Relaxed structures: Fm-3m Cu(111) on R-3m Bi2Te3(0001)

3 cells of Cu(111) on 1 of Bi2Te3(0001), with [11-2] along [1-210]; the film is strained by +0.5% and +0.5% in the plane and −0.2% along its normal. The learned potential PET-MAD placed the film on the substrate, for up to three pairs of terminations. DFT then relaxed up to 6 Å on each side of the interface, with the rest of the substrate held and the rest of the film rigid, and the same atoms of each slab alone.

The strained slab of Fm-3m Cu(111) alone (Cu18), relaxed in r2SCAN+rVV10:
18
Lattice="4.3932 0 0 -2.1966 3.8046 0 0 0 24" pbc="T T F"
Cu 0.74 1.268 6.942
Cu -1.457 2.536 6.942
Cu 0.74 3.804 6.942
Cu 2.204 1.267 8.961
Cu 0.007 2.535 8.961
Cu -2.189 3.804 8.961
Cu -0.724 1.267 10.985
Cu 1.472 2.535 10.985
Cu -0.724 3.803 10.985
Cu 0.743 1.268 13.012
Cu -1.453 2.536 13.012
Cu 0.743 3.804 13.012
Cu 2.204 1.261 15.037
Cu 0.008 2.529 15.037
Cu -2.189 3.798 15.037
Cu -0.724 1.262 17.057
Cu 1.473 2.53 17.057
Cu -0.724 3.798 17.057
